Relaxed surfaces of AgGaS2 (Pna21)

Miller indices refer to the conventional cell with roughly a = 6.7 Å, b = 8.0 Å, c = 6.5 Å. A slab's termination, or an adsorbate's site, needn't be the most stable one. Unless it was free, the lattice is the bulk crystal's, which may come from another functional.

A (010) slab (8 Ag, 8 Ga and 16 S atoms), relaxed in r2SCAN:
32
Lattice="6.4782 0 0 0 6.6321 0 0 0 28.7443" pbc="T T F"
S 5.459 3.223 6.867
S 2.563 0.734 7.498
Ga 3.615 2.691 7.822
Ag 0.133 1.268 7.852
Ag 6.351 3.848 9.173
S 2.465 4.034 9.225
Ga 3.204 6.208 9.351
S 5.51 6.27 9.471
S 2.26 0.417 11.251
Ga 6.442 0.475 11.373
Ag 3.242 2.796 11.353
S 5.785 2.681 11.451
S 5.783 5.986 13.247
Ga 6.431 3.788 13.345
Ag 3.258 6.04 13.351
S 2.241 3.699 13.517
S 5.48 2.933 15.228
Ag 0.019 0.592 15.394
Ga 3.192 2.844 15.4
S 2.544 0.646 15.497
S 2.546 3.951 17.294
Ag 0.003 3.837 17.391
Ga 3.202 6.157 17.371
S 5.499 6.215 17.493
S 2.271 0.362 19.274
Ga 6.443 0.424 19.393
S 5.704 2.599 19.519
Ag 3.111 2.784 19.572
Ga 0.376 3.941 20.922
Ag 3.372 5.365 20.893
S 5.802 5.898 21.246
S 2.22 3.409 21.877

A (010) slab (8 Ag, 8 Ga and 16 S atoms), relaxed in r2SCAN:
32
Lattice="6.4782 0 0 0 6.6321 0 0 0 28.7219" pbc="T T F"
S 5.844 5.928 6.825
S 2.275 3.719 7.464
Ag 3.608 5.924 7.827
Ga 0.139 4.22 7.888
Ag 6.336 0.292 9.063
S 5.508 2.781 9.218
Ga 3.192 2.886 9.35
S 2.442 0.704 9.516
S 2.528 4.002 11.236
Ag 6.459 3.874 11.334
Ga 3.189 6.197 11.352
S 5.488 6.263 11.44
S 2.253 0.398 13.243
Ga 6.442 0.453 13.344
Ag 3.256 2.755 13.349
S 5.779 2.646 13.496
S 5.779 5.962 15.225
Ga 6.442 3.769 15.378
Ag 3.256 6.071 15.373
S 2.253 3.715 15.479
S 5.488 2.947 17.282
Ag 6.459 0.558 17.388
Ga 3.189 2.881 17.37
S 2.528 0.686 17.486
S 2.442 4.02 19.206
Ga 3.192 6.202 19.372
S 5.508 6.097 19.503
Ag 6.336 3.609 19.658
Ga 0.139 0.904 20.834
Ag 3.608 2.608 20.894
S 2.275 0.403 21.257
S 5.844 2.612 21.897

A (100) slab (8 Ag, 8 Ga and 16 S atoms), relaxed in r2SCAN:
32
Lattice="6.4782 0 0 0 8.0424 0 0 0 25.6767" pbc="T T F"
S 5.929 6.813 6.914
S 5.506 3.116 7.468
Ag 3.69 7.255 7.777
S 2.253 5.039 8.018
Ga 3.424 3.167 8.147
Ga 6.376 5.113 8.23
Ag 6.267 0.788 8.301
S 2.423 1.213 8.627
Ag 3.218 4.991 10.396
S 5.779 5.117 10.492
S 5.475 0.846 10.789
Ga 3.179 0.945 10.795
Ga 6.415 6.995 11.621
S 2.244 7.078 11.578
Ag 0.016 2.987 11.727
S 2.551 2.879 11.843
S 5.79 6.9 13.834
Ag 3.255 7.008 13.95
Ga 3.175 2.974 14.055
S 5.484 3.056 14.098
S 2.235 4.867 14.888
Ga 6.418 4.966 14.881
S 2.54 1.096 15.185
Ag 6.457 0.97 15.28
S 5.662 5.234 17.049
Ga 3.137 1.092 17.447
Ag 3.028 4.809 17.376
Ga 0.185 7.189 17.53
S 5.492 1.018 17.658
Ag 0.451 3.234 17.9
S 2.267 7.137 18.209
S 2.69 2.792 18.763

A (011) slab (12 Ag, 12 Ga and 24 S atoms), relaxed in r2SCAN with the first 16 atoms held:
48
Lattice="6.6321 0 0 0 10.327 0 0 0 28.6637" pbc="T T F"
Ag 2.749 5.003 12.245
Ag 0.567 10.167 12.245
S 6.241 2.13 12.804
S 3.707 7.294 12.804
Ag 3.883 1.388 13.492
Ag 6.065 6.552 13.492
S 2.652 3.505 14.285
S 0.664 8.668 14.285
Ga 0.457 3.002 14.726
Ga 2.859 8.165 14.726
S 5.968 4.878 15.391
S 3.98 10.041 15.391
Ga 3.773 4.554 15.977
Ga 6.175 9.718 15.977
S 0.391 1.454 16.419
S 2.925 6.617 16.419
S 3.659 1.362 7.507
S 6.289 6.526 7.507
Ag 0.327 4.3 7.934
Ag 2.989 9.463 7.934
Ag 5.625 0.396 8.674
Ag 4.324 5.56 8.674
S 0.644 2.341 9.244
S 2.672 7.505 9.244
Ga 2.917 1.87 9.554
Ga 0.4 7.033 9.554
S 3.962 3.772 10.356
S 5.986 8.935 10.356
Ga 6.173 3.463 10.944
Ga 3.775 8.626 10.944
S 2.927 0.376 11.344
S 0.389 5.54 11.344
Ag 2.76 0.948 17.313
Ag 0.556 6.112 17.313
S 3.682 3.266 17.865
S 6.266 8.43 17.865
Ag 5.963 2.332 18.562
Ag 3.985 7.495 18.562
S 0.617 4.503 19.281
S 2.699 9.667 19.281
Ga 2.863 4.115 19.842
Ga 0.453 9.278 19.842
Ga 3.856 0.871 20.406
Ga 6.093 6.035 20.406
S 6.07 0.852 20.588
S 3.878 6.015 20.588
S 2.873 2.528 21.429
S 0.443 7.691 21.429

A (210) slab (16 Ag, 16 Ga and 32 S atoms), relaxed in r2SCAN with the first 24 atoms held:
64
Lattice="6.4782 0 0 0 17.3984 0 0 0 27.6553" pbc="T T F"
Ga 3.219 6.398 11.946
S 5.508 6.556 11.952
S 2.269 8.463 12.012
Ga 6.458 8.621 12.018
Ga 3.219 13.254 12.706
S 5.508 13.147 12.822
Ag 0.031 15.486 12.894
S 2.56 15.418 13.027
S 5.799 2.495 13.331
Ag 3.27 2.636 13.378
Ag 0.031 4.948 13.652
S 2.56 5.089 13.699
S 5.799 9.564 14.003
Ag 3.27 9.497 14.136
S 2.269 11.836 14.208
Ga 6.458 11.728 14.324
Ga 3.219 16.362 15.012
S 5.508 16.519 15.018
S 2.269 1.028 15.078
Ga 6.458 1.186 15.084
Ga 3.219 5.819 15.772
S 5.508 5.712 15.887
Ag 0.031 8.05 15.96
S 2.56 7.983 16.092
S 5.83 16.968 6.975
Ag 4.103 1.147 7.351
Ag 0.9 1.331 7.385
S 2.588 2.986 7.477
S 2.204 15.825 8.638
S 5.467 13.835 8.918
Ga 6.35 15.964 8.872
Ga 3.362 14.153 9.434
Ga 3.146 3.282 9.607
S 5.478 3.042 9.672
S 2.605 5.481 9.999
S 5.913 9.672 10.158
Ag 0.233 5.04 10.359
Ag 6.269 12.062 10.549
Ag 3.239 16.927 10.638
S 2.426 12.537 10.7
Ag 3.632 10.289 10.771
S 5.758 16.908 10.938
Ga 6.435 1.694 11.176
S 2.255 1.809 11.183
S 5.837 12.534 16.414
Ag 3.259 12.653 16.426
Ga 0.254 4.095 16.725
Ag 0.047 15.074 16.888
S 2.619 15.12 16.866
S 5.73 2.158 17.064
Ag 3.081 1.989 17.29
S 2.299 4.508 17.406
Ga 3.561 9.345 17.478
Ga 0.009 11.18 18.102
S 5.613 9.082 18.194
S 2.328 10.98 18.296
Ag 0.611 0.708 18.582
Ga 3.254 16.108 18.88
S 5.615 16.046 19.109
S 2.875 0.789 19.462
Ag 3.621 12.697 19.558
Ga 0.344 14.284 19.655
S 5.996 12.254 20.064
S 2.384 14.629 20.437

A (110) slab (16 Ag, 16 Ga and 32 S atoms), relaxed in r2SCAN with the first 24 atoms held:
64
Lattice="6.4782 0 0 0 20.8485 0 0 0 25.0512" pbc="T T F"
S 2.269 8.016 10.823
S 2.269 18.441 10.823
Ga 6.458 7.948 10.965
Ga 6.458 18.372 10.965
S 5.799 5.785 11.295
S 5.799 16.209 11.295
Ag 3.27 5.76 11.441
Ag 3.27 16.184 11.441
Ag 0.031 1.27 12.317
S 2.56 1.418 12.32
Ag 0.031 11.694 12.317
S 2.56 11.842 12.32
S 5.799 9.255 12.731
Ag 3.27 9.404 12.734
S 5.799 19.679 12.731
Ag 3.27 19.828 12.734
Ag 0.031 4.913 13.61
Ag 0.031 15.338 13.61
S 2.56 4.888 13.756
S 2.56 15.312 13.756
Ga 3.219 2.726 14.086
Ga 3.219 13.15 14.086
S 5.508 2.657 14.229
S 5.508 13.081 14.229
S 2.656 18.489 6.908
Ag 4.157 16.673 7.322
Ag 0.98 16.859 7.278
S 5.899 15.07 7.445
S 2.708 0.73 8.572
S 2.591 11.173 8.635
Ga 3.201 19.301 8.902
Ag 0.363 0.309 9.041
S 5.509 8.724 9.053
S 5.519 19.133 9.053
Ag 0.2 10.975 9.258
Ga 3.452 9.407 9.541
S 2.362 4.183 9.648
S 2.29 14.66 9.612
Ga 6.459 14.82 9.574
S 5.554 2.244 10.112
Ga 3.206 2.111 10.223
Ga 0.286 4.053 10.303
Ga 3.189 12.763 10.29
S 5.471 12.825 10.304
Ga 3.525 6.62 14.749
S 2.232 18.697 14.748
Ga 6.445 8.563 14.828
Ga 6.428 18.758 14.761
S 2.315 8.43 14.94
S 5.601 6.49 15.404
S 5.529 16.861 15.439
Ga 0.213 1.266 15.511
Ga 3.22 16.702 15.477
Ag 3.44 20.547 15.793
S 2.27 1.949 15.998
Ag 3.602 10.364 16.01
S 2.28 12.388 15.998
Ga 6.44 12.22 16.149
S 5.83 20.348 16.416
S 5.947 9.943 16.479
S 2.66 16.452 17.606
Ag 0.918 14.849 17.729
Ag 4.219 14.663 17.773
S 5.895 13.033 18.143
